Relaxed structures: amorphous Co60B20Ta11Cr9

A learned potential made each cell by melting and quenching, and DFT then relaxed it at 0 K.

A cell of the glass, with its volume free (B20Co59Cr9Ta11), relaxed in r2SCAN:
99
Lattice="10.1727 0 0 0 10.1727 0 0 0 10.1727" pbc="T T T"
Cr 5.264 2.292 0.132
Co 1.075 7.247 0.309
Co 1.418 2.819 0.516
B 6.878 6.476 0.53
Co 6.825 0.515 0.587
Co 8.764 7.661 0.596
B 9.626 3.175 0.655
B 0.629 9.07 0.801
Co 8.484 5.041 0.861
Ta 3.638 4.176 0.997
Cr 2.973 8.85 0.977
Ta 9.287 0.737 1.079
Co 6.024 8.348 1.116
Co 3.305 1.392 1.196
B 6.813 2.229 1.648
Co 6.376 4.164 1.616
Ta 0.833 4.979 1.667
Co 5.087 6.321 1.773
Co 5.014 0.109 2.002
B 0.319 2.609 2.208
Co 2.63 6.728 2.204
Co 8.512 2.982 2.334
Co 7.941 9.117 2.346
B 4.346 8.076 2.362
Cr 7.507 6.516 2.548
Co 1.256 10.099 2.525
Ta 10.1 7.686 2.711
Co 2.208 2.228 2.935
Cr 4.855 2.627 2.965
B 4.933 4.845 3.042
Co 9.202 5.116 3.402
Co 2.987 4.492 3.485
Co 3.245 9.343 3.48
Ta 7.078 0.948 3.577
Co 5.755 8.647 3.659
Cr 9.797 1.309 3.772
Co 6.802 4.056 3.771
B 5.914 6.156 3.902
Co 1.256 5.907 4.245
Ta 3.688 6.969 4.441
Co 7.786 7.85 4.433
Co 4.604 0.664 4.451
Cr 0.879 3.45 4.504
Co 1.325 8.493 4.489
Cr 9.208 9.532 4.891
Co 1.877 0.704 5.026
Cr 8.507 3.119 5.014
Co 3.375 2.668 5.113
Co 7.562 5.672 5.238
B 9.725 4.88 5.324
Ta 4.998 4.553 5.383
B 2.611 4.856 5.525
Co 9.757 6.915 5.484
B 4.847 9.089 5.514
B 8.113 1.136 5.694
Co 6.206 2.209 5.655
Cr 5.919 7.307 5.757
Co 6.703 9.787 5.92
Co 3.01 9.05 6.067
Co 10.12 1.449 6.165
Co 1.85 6.998 6.367
B 6.986 3.908 6.513
B 9.953 3.399 6.635
Co 0.523 8.976 6.738
Co 1.842 2.72 6.802
Co 0.987 4.981 6.802
Ta 4.213 0.978 6.901
Co 8.283 7.84 6.937
Co 8.698 4.985 7.045
Co 3.935 6.609 7.18
Co 8.623 0.04 7.349
Co 8.126 2.49 7.429
Co 3.429 4.256 7.386
Co 6.072 5.411 7.452
Co 1.879 0.499 7.637
B 6.515 7.282 7.705
Co 5.059 8.792 7.658
Co 5.452 3.116 7.953
Co 0.062 6.9 8.125
Co 6.353 0.932 8.236
B 7.463 4.153 8.445
Ta 2.48 8.404 8.539
Ta 0.101 1.858 8.723
Co 2.988 2.409 8.943
B 4.374 5.191 8.85
Co 7.908 6.223 8.93
Co 9.747 4.313 9.035
Co 9.96 9.273 9.114
B 8.209 0.87 9.166
Co 1.926 5.015 9.154
Ta 7.248 8.872 9.157
Co 5.496 6.895 9.318
Co 4.133 0.256 9.387
Co 6.069 4.669 9.737
B 4.598 8.541 9.719
B 9.807 6.106 9.943
Co 7.805 2.737 9.98
Co 1.677 0.425 10.073
Co 3.339 6.576 10.094

A cell of the glass, with its volume free (B20Co61Cr9Ta11), relaxed in r2SCAN:
101
Lattice="10.2365 0 0 0 10.2365 0 0 0 10.2365" pbc="T T T"
Cr 5.739 9.323 0.148
Ta 1.221 2.623 0.214
Co 3.483 3.533 0.237
Cr 1.772 9.752 0.26
Co 5.822 4.929 0.494
Co 7.801 3.615 0.724
Co 5.665 2.441 0.787
Cr 2.058 5.303 0.785
Ta 0.1 7.239 0.792
Co 9.659 9.9 0.821
Co 7.364 0.514 1.194
Co 9.295 1.923 1.205
Co 8.048 5.952 1.198
Co 4.177 6.108 1.4
B 5.227 0.605 1.485
Co 6.1 7.326 1.45
Co 10.02 4.485 1.701
Co 3.691 9.383 1.761
Cr 3.415 1.722 1.926
Co 2.324 7.317 2.093
B 7.18 2.22 2.218
Co 4.295 3.91 2.376
Ta 8.195 8.6 2.369
Co 1.436 0.975 2.543
B 0.236 2.613 2.672
Co 1.945 3.56 2.662
Co 6.617 4.216 2.668
B 1.104 5.738 2.686
Co 0.736 8.932 2.69
Co 5.887 9.494 2.805
B 8.48 5.021 3.137
Co 9.557 6.653 3.136
Co 9.484 0.567 3.245
Co 5.328 1.77 3.195
B 5.264 5.692 3.185
Co 8.648 3.01 3.301
Co 4.606 7.663 3.381
Co 7.096 6.551 3.504
B 2.719 8.629 3.487
Co 7.344 0.8 3.949
Ta 3.034 5.456 4.038
Co 3.939 10.175 4.142
B 6.742 2.789 4.258
Co 1.208 7.186 4.346
Cr 0.233 4.569 4.42
Co 5.132 3.989 4.585
Co 0.645 2.171 4.697
Ta 3.218 2.452 4.69
Co 9.635 8.638 4.696
B 5.841 9.989 4.788
Co 7.558 4.558 4.948
Co 7.16 8.486 4.901
Ta 1.55 9.996 4.994
B 8.693 10.18 5.179
Co 3.205 7.848 5.335
Ta 5.517 6.367 5.496
Co 5.538 1.57 5.595
Ta 8.548 2.278 5.684
Ta 9.054 6.453 5.78
B 1.723 3.725 6.198
B 1.729 1.667 6.369
Co 1.677 5.858 6.428
Co 5.135 8.958 6.381
Co 7.201 0.154 6.56
Co 3.63 0.673 6.551
Co 3.758 4.738 6.64
Co 9.961 0.313 6.742
Cr 6.169 3.573 6.78
B 0.213 4.619 6.798
B 7.168 5.446 6.839
Cr 0.95 8.109 6.808
B 2.924 9.081 6.938
Co 8.667 8.598 7.084
Co 8.616 4.205 7.222
Co 0.354 2.635 7.417
Co 6.852 7.325 7.386
Co 3.622 7.158 7.538
B 5.43 5.57 7.795
Ta 3.173 2.675 7.894
Co 1.781 0.314 8.019
Co 8.231 1.944 8.062
B 6.272 9.085 8.25
Ta 5.832 1.229 8.409
Co 9.566 6.201 8.418
Co 1.51 4.464 8.532
B 2.212 8.6 8.532
Co 4.162 9.378 8.562
Co 5.2 3.701 8.868
Co 7.25 5.318 8.943
Co 10.227 8.85 8.904
B 7.148 3.257 9.012
Co 1.543 6.751 8.983
Co 7.988 10.113 9.04
Co 3.686 5.483 9.116
Co 10.04 1.032 9.176
Co 5.491 7.12 9.333
Co 9.352 3.669 9.354
Cr 7.957 7.837 9.746
Cr 3.688 1.009 10.03
B 0.279 5.116 10.009
Co 3.327 7.737 10.169

A cell of the glass, with its volume free (B20Co59Cr9Ta11), relaxed in r2SCAN:
99
Lattice="10.1682 0 0 0 10.1682 0 0 0 10.1682" pbc="T T T"
Co 3.043 4.592 0.122
Co 8.159 4.225 0.151
Ta 6.602 2.107 0.364
Co 0.925 3.154 0.473
Co 2.107 7.164 0.498
Co 8.968 6.619 0.59
Ta 0.096 0.154 0.993
Co 4.243 1.932 1.333
Co 4.433 7.187 1.333
Co 9.054 2.568 1.423
Cr 6.826 5.998 1.595
Co 8.02 8.575 1.564
Co 2.7 9.408 1.562
Cr 5.528 9.6 1.566
Co 1.088 5.406 1.685
Co 5.218 4.091 1.779
B 3.068 5.754 1.931
Co 1.902 1.53 2.027
Co 0.226 7.941 2.045
Co 7.963 0.681 2.124
B 7.27 3.756 2.091
Co 2.838 3.702 2.284
Co 8.995 4.925 2.29
B 6.151 7.654 2.684
B 9.869 1.383 2.917
Co 6.209 1.959 2.887
Co 0.481 3.325 3.04
Co 2.324 7.392 3.037
B 0.155 6.221 3.284
Ta 4.148 0.632 3.437
Co 4.56 5.846 3.361
Co 4.373 8.376 3.538
Cr 8.289 7.145 3.556
Co 9.27 9.569 3.583
Co 1.411 9.922 3.573
Co 8.324 2.998 3.711
Co 6.779 9.37 3.667
Co 6.933 5.028 3.832
Co 4.455 3.296 4.008
Co 2.217 2.275 4.201
Ta 2.044 5.183 4.354
B 6.382 3.156 4.573
Co 9.486 4.927 4.667
Co 0.39 7.675 4.678
Co 10.044 1.557 4.803
Ta 7.521 1.094 5.132
B 0.704 3.353 5.12
Ta 5.988 7.375 5.206
Co 3.579 6.854 5.387
B 0.178 9.823 5.375
Co 3.765 1.373 5.603
Co 5.294 4.859 5.636
Ta 2.772 9.12 5.64
Co 5.474 9.839 5.63
Co 8.48 8.654 5.754
Co 7.995 6.238 5.945
Co 3.228 3.606 6.027
Co 7.571 3.962 5.991
B 1.705 7.138 6.108
Co 5.556 2.515 6.44
B 1.337 4.214 6.477
Ta 1.55 1.372 6.727
Cr 0.074 6.07 6.743
Co 9.135 0.732 6.947
Cr 9.803 3.238 6.971
B 4.458 6.126 7.037
Co 0.495 8.768 7.013
B 7.92 2.398 7.181
Co 2.509 5.607 7.163
Co 4.641 8.143 7.432
Co 6.897 8.933 7.46
Cr 4.214 0.317 7.586
B 3.618 2.33 7.568
Co 6.331 6.063 7.746
Co 6.752 1.011 7.854
Co 4.387 4.234 8.048
Co 8.505 4.815 8.06
B 8.977 9.3 8.058
B 2.266 9.651 8.08
Cr 8.631 7.2 8.162
Co 2.024 3.483 8.265
Cr 2.031 7.522 8.263
Co 6.636 3.517 8.371
B 5.039 2.071 8.608
Co 0.427 0.254 8.788
B 0.623 2.231 8.798
Co 8.823 2.186 9.1
Co 4.031 6.433 9.057
Ta 0.619 5.314 9.254
Co 5.459 0.128 9.519
B 7.474 5.898 9.535
Ta 2.755 1.32 9.619
Co 0 8.198 9.57
Cr 3.758 8.823 9.615
Ta 6.291 7.828 9.734
Co 7.98 9.974 9.726
B 1.749 9.201 9.781
B 4.627 3.283 9.898
Co 5.674 5.064 9.963

A cell of the glass, with its volume free (B20Co61Cr9Ta11), relaxed in r2SCAN:
101
Lattice="10.2432 0 0 0 10.2432 0 0 0 10.2432" pbc="T T T"
Co 3.866 10.069 0.101
Ta 1.314 0.418 0.223
Co 3.344 2.154 0.161
Ta 3.635 7.504 0.266
Co 6.947 9.956 0.521
Co 8.928 3.949 0.579
Cr 9.601 6.499 0.808
Co 4.638 5.338 0.879
Co 9.194 1.33 0.989
Cr 9.284 9.043 0.968
Co 1.018 3.149 1.136
Co 1.613 5.6 1.144
B 5.247 9.006 1.316
Cr 1.36 8.007 1.36
Co 5.017 3.198 1.492
Co 4.968 0.828 1.741
Ta 7.24 5.327 1.914
Ta 7.076 2.108 2.004
B 10.228 4.679 2.048
Co 7.301 8.015 1.957
B 0.419 1.656 2.267
Co 3.006 3.979 2.286
Co 5.161 7.266 2.416
Co 3.376 9.148 2.462
Co 0.682 9.937 2.567
Ta 2.735 1.484 2.685
Co 9.205 3.005 2.844
B 0.66 6.205 2.792
Co 2.993 6.393 2.932
Co 8.519 0.048 2.981
Co 9.545 7.761 2.965
Co 5.034 5.015 3.167
Ta 5.963 9.747 3.532
Co 9.208 5.442 3.596
Co 5.041 2.538 3.813
Cr 1.014 3.631 3.907
Co 1.431 7.757 3.943
B 8.005 8.544 3.857
Co 7.327 4.035 4.11
Cr 0.299 1.403 4.378
B 3.952 0.128 4.49
Co 7.506 1.621 4.495
Ta 6.742 6.726 4.517
Co 2.063 9.869 4.479
Co 3.108 4.612 4.647
Co 3.88 8.156 4.615
Cr 9.896 9.354 4.799
B 9.143 3.006 4.878
B 5.596 4.504 4.915
Co 2.747 1.89 5.184
Co 0.86 5.829 5.173
B 2.784 6.542 5.329
Co 9.071 7.185 5.443
B 6.325 2.928 5.531
Co 7.521 9.459 5.551
Co 5.343 1.038 5.785
Co 9.011 4.751 5.822
Co 4.713 6.078 5.769
Co 4.506 3.473 6.134
Co 8.914 1.034 6.172
Co 5.349 8.844 6.249
B 2.552 3.497 6.302
Co 0.98 0.38 6.396
B 7.979 2.996 6.365
Co 3.302 9.988 6.513
Cr 6.798 4.878 6.625
Ta 1.347 8.064 6.559
B 3.769 1.756 6.934
Ta 0.378 3.197 6.889
Co 2.291 5.33 7.081
Co 6.974 7.374 7.097
Co 3.648 7.516 7.232
Co 9.215 8.959 7.214
Cr 6.028 2.861 7.815
B 10.094 1.039 7.858
Ta 9.491 6.312 7.853
Cr 6.947 9.965 7.978
Co 8.061 1.742 8.137
Co 2.053 1.275 8.234
Co 3.431 3.207 8.199
B 0.699 9.779 8.229
Co 4.578 0.604 8.314
Co 8.426 4.041 8.339
Ta 4.795 5.532 8.312
B 7.159 5.826 8.521
Co 2.582 9.077 8.686
Co 5.22 8.506 8.755
Co 1.799 6.618 9.032
Co 9.067 10.217 9.234
Co 10.048 2.35 9.306
Co 0.491 4.648 9.323
Co 8.031 7.933 9.311
Co 0.257 8.235 9.305
B 1.719 2.909 9.4
B 4.75 3.559 9.703
Co 2.847 4.613 9.836
B 8.192 5.581 9.841
Co 5.946 1.76 9.925
B 7.875 2.523 9.938
Co 6.599 4.241 9.951
Co 6.236 6.865 10.221
